Relaxed structures: amorphous Hf82Si13Y5 oxide

A learned potential made each cell by melting and quenching, and DFT then relaxed it at 0 K.

A cell of the glass, with its volume free (Hf27O65Si4Y2), relaxed in r2SCAN+rVV10:
98
Lattice="10.5907 0 0 0 10.5907 0 0 0 10.5907" pbc="T T T"
Hf 4.464 6.595 0.009
O 8.87 0.204 0.14
O 5 4.374 0.229
O 9.454 8.12 0.302
Si 0.477 8.431 0.478
O 7.069 2.378 0.61
O 9.184 3.826 0.639
Si 1.507 4.634 0.825
Si 5.622 1.732 0.925
O 2.832 5.613 0.905
O 5.782 0.109 1.169
Hf 9.2 1.887 1.216
O 3.863 8.31 1.285
O 2.247 3.184 1.361
Hf 7.753 9.704 1.443
O 3.069 0.703 1.523
O 7.303 4.965 1.856
O 0.438 5.199 1.89
O 0.89 8.064 2
O 5.042 2.453 2.236
Hf 4.14 4.203 2.218
O 4.914 6.152 2.172
O 0.11 1.027 2.353
Hf 4.271 9.873 2.444
O 7.97 0.851 2.543
Hf 9.231 4.773 2.653
O 6.399 8.622 2.712
O 8.759 6.813 2.835
Y 2.774 7.052 2.833
O 9.241 9.437 2.865
Hf 6.722 6.573 3.017
Hf 1.898 1.574 3.062
O 9.377 2.895 3.33
O 2.588 4.93 3.391
O 2.491 10.348 3.598
Hf 10.223 7.966 3.694
Hf 9.381 0.653 4.058
O 5.285 0.238 4.178
O 4.059 8.53 4.203
O 3.283 2.509 4.285
O 4.937 4.537 4.251
O 7.449 4.901 4.442
O 1.481 7.627 4.473
O 9.892 5.153 4.644
O 0.69 1.743 4.813
O 6.888 7.253 4.9
Hf 6.131 9.104 4.952
O 0.065 9.746 5.164
O 7.937 9.928 5.186
Hf 2.968 4.439 5.257
Si 6.14 4.436 5.301
Hf 2.282 9.251 5.279
Hf 10.085 3.329 5.484
Hf 4.697 1.561 5.556
O 9.541 7.486 5.556
O 8.699 1.817 5.671
O 6.319 2.902 5.756
O 3.458 6.188 5.877
Hf 8.328 6.014 6.034
O 3.061 0.505 6.216
O 1.334 3.883 6.243
O 6.128 5.496 6.562
Hf 9.191 9.154 6.663
O 3.843 3.147 6.773
O 5.566 8.701 6.846
O 8.971 4.295 7.022
Hf 1.931 2.008 7.095
O 2.76 8.381 7.054
O 5.782 0.942 7.266
Hf 4.515 6.971 7.278
Hf 7.522 2.032 7.363
O 10.558 2.295 7.597
O 8.139 7.547 7.593
O 8.372 0.125 7.808
O 10.521 9.189 8.143
O 1.447 0.474 8.392
O 6.413 3.482 8.591
O 4.095 5.548 8.727
Hf 2.04 9.037 8.803
O 2.609 2.675 8.899
Hf 4.462 3.567 8.884
Y 5.466 9.922 8.877
Hf 10.013 0.543 9.039
O 8.592 2.313 9.113
Hf 9.989 3.777 9.051
O 4.3 7.983 9.116
O 8.666 5.372 9.39
O 3.436 10.296 9.542
Hf 8.126 7.346 9.575
O 0.977 4.603 9.907
O 1.4 7.583 10.022
O 4.652 1.866 10.189
O 7.004 8.936 10.159
Hf 2.337 1.225 10.311
O 0.264 1.981 10.316
O 6.487 6.369 10.266
Hf 7.2 4.325 10.475
O 0.857 9.966 10.549

A cell of the glass, with its volume free (Hf27O67Si5Y2), relaxed in r2SCAN+rVV10:
101
Lattice="10.8035 0 0 0 10.8035 0 0 0 10.8035" pbc="T T T"
O 5.261 4.805 0.033
O 0.604 6.859 0.039
O 2.498 8.642 0.036
O 3.168 2.341 0.316
O 7.482 3.797 0.43
Hf 0.953 2.466 0.496
Si 4.267 1.149 0.613
Hf 7.876 1.93 0.572
Hf 9.412 7.052 0.615
O 5.82 1.638 0.744
O 1.631 4.494 0.984
O 7.254 9.863 1.137
O 7.537 6.132 1.17
Hf 1.775 10.003 1.19
Si 1.163 6 1.33
O 10.698 9.33 1.401
O 4.684 8.895 1.652
Hf 6.151 4.531 1.827
Hf 6.498 7.869 1.771
O 3.559 0.442 1.957
O 10.494 5.978 2.08
O 2.279 6.686 2.224
O 8.533 1.207 2.325
O 8.561 8.049 2.324
O 0.75 2.104 2.396
O 4.146 4.101 2.428
Hf 9.186 9.947 2.413
O 5.512 6.311 2.648
O 2.105 9.561 3.167
O 6.474 3.143 3.279
Hf 3.723 5.991 3.405
Hf 4.133 9.815 3.517
O 9.389 3.846 3.677
O 6.312 8.787 3.711
Hf 9.81 5.806 4.018
Hf 4.312 2.825 4.114
O 10.126 9.796 4.111
Hf 8.118 2.312 4.185
Hf 0.563 2.825 4.191
O 7.846 6.478 4.338
O 4.827 0.744 4.374
O 0.886 4.805 4.44
O 3.876 7.742 4.389
O 2.448 2.452 4.735
O 0.356 7.207 4.68
Si 7.149 7.897 4.783
O 9.974 1.548 4.862
O 4.273 4.842 4.911
Hf 1.199 8.96 4.925
O 7.499 0.69 5.291
O 8.177 8.821 5.65
O 3.089 9.742 5.561
O 5.259 2.873 5.884
Hf 9.323 10.648 5.897
O 7.938 3.244 6.01
O 6.222 7.35 6.021
O 9.686 5.665 6.077
Hf 0.918 5.755 6.349
Hf 5.444 0.911 6.445
Hf 4.164 8.038 6.437
O 0.473 10.156 6.353
Y 7.656 5.436 6.574
O 2.503 4.555 6.723
O 1.945 7.611 6.702
O 5.519 9.655 6.833
Hf 4.524 4.526 7.024
O 3.586 1.3 7.231
O 0.25 3.68 7.179
Si 8.107 2.424 7.439
O 4.323 6.413 7.423
O 9.343 1.354 7.482
Hf 7.243 8.723 7.595
Y 2.362 10.374 7.609
Hf 2.071 2.814 7.707
O 6.747 1.618 7.812
O 8.921 9.773 7.82
O 6.212 4.721 8.137
O 1.044 1.17 8.285
O 7.557 6.917 8.283
O 8.488 3.699 8.393
O 0.479 6.055 8.35
O 3.536 8.668 8.469
O 3.789 3.55 8.653
O 0.724 9.289 8.92
Hf 10.339 0.071 8.977
Hf 10.311 4.303 8.999
Hf 1.73 7.493 9.079
O 6.479 9.6 9.354
O 1.406 3.581 9.516
Hf 6.962 5.593 9.811
O 3.03 6.228 9.926
O 9.077 5.656 10.015
O 8.56 0.379 10.172
O 8.778 8.573 10.279
Hf 4.467 8.815 10.304
O 4.1 10.801 10.282
Hf 3.363 4.375 10.423
Si 7.711 9.774 10.388
O 9.9 2.747 10.567
O 5.92 7.402 10.586
O 0.814 0.524 10.802

A cell of the glass, with its volume free (Hf27O65Si4Y2), relaxed in r2SCAN+rVV10:
98
Lattice="10.8085 0 0 0 10.8085 0 0 0 10.8085" pbc="T T T"
O 1.057 10.665 0.024
Hf 6.4 4.114 0.161
O 4.295 7.405 0.265
O 7.129 7.758 0.353
Si 3.624 5.969 0.591
O 6.459 0.117 0.671
Hf 1.746 1.692 0.664
O 5.513 2.483 1.11
O 2.147 3.59 1.237
O 4.71 4.894 1.236
O 7.625 5.163 1.172
O 10.033 6.486 1.229
O 3.381 9.572 1.232
Hf 9.945 10.336 1.355
Y 5.565 9.072 1.515
Hf 0.609 5.01 1.649
O 2.428 6.152 1.693
Hf 8.082 6.868 2.004
O 3.078 1.388 2.213
O 8.79 0.847 2.31
Hf 6.763 1.292 2.332
O 10.432 3.47 2.278
O 0.624 0.504 2.413
Hf 3.89 3.299 2.435
O 9.185 8.811 2.411
Hf 2.333 10.235 2.772
O 6.435 7.715 2.949
O 7.708 2.743 3.345
O 1.34 8.544 3.303
O 5.804 10.648 3.257
O 0.346 5.941 3.545
O 5.252 2.439 3.723
Hf 9.645 2.499 3.768
O 6.394 5.038 3.789
O 3.002 4.228 3.931
O 8.636 6.708 3.929
Hf 10.297 7.962 3.879
Y 2.464 6.577 4.089
O 3.387 10.153 4.422
O 4.468 6.555 4.761
Hf 6.545 6.731 4.761
Hf 4.848 0.754 4.923
O 0.442 3.264 5.022
Hf 6.776 3.541 4.986
O 8.83 4.041 4.956
O 9.653 9.5 5.159
O 9.436 1.253 5.502
Hf 10.391 5.268 5.459
O 1.098 10.784 5.64
O 6.592 1.442 5.664
O 3.431 1.929 5.695
Hf 2.295 3.557 5.744
O 10.454 7.306 5.784
O 1.571 5.461 5.883
Si 10.342 10.784 5.897
O 2.709 7.866 6.091
O 6.098 5.235 6.373
O 8.117 6.609 6.419
O 5.8 7.95 6.372
Hf 2.67 9.771 6.426
O 4.541 10.479 6.71
Hf 4.254 6.647 6.767
O 7.566 9.941 6.779
Hf 8.93 8.364 6.881
Hf 7.93 1.199 7.15
O 7.492 3.236 7.058
O 3.711 4.621 7.168
O 9.844 4.813 7.47
O 9.98 10.62 7.507
Hf 7.666 5.094 7.66
Hf 5.845 9.437 7.857
O 1.686 3.16 7.957
O 10.235 8.121 8.331
O 4.219 7.997 8.365
O 2.01 9.89 8.358
O 6.609 0.689 8.577
O 9.307 2.277 8.557
O 7.317 8.161 8.615
Hf 0.023 3.721 8.782
Hf 3.515 3.679 8.893
Hf 0.13 9.842 9.213
O 5.404 3.147 9.33
O 6.359 5.672 9.389
O 8.685 6.174 9.415
O 4.738 10.123 9.629
Si 7.303 7.014 9.749
Hf 3.187 8.823 9.95
O 3.232 5.259 9.977
O 1.464 7.88 9.977
Hf 5.389 1.155 10.115
O 3.252 1.843 10.095
Hf 10.493 6.983 10.096
Si 9.19 1.895 10.158
O 0.433 5.049 10.227
O 9.289 0.299 10.3
O 10.722 2.452 10.547
O 7.882 2.64 10.734
O 9.976 8.816 10.749
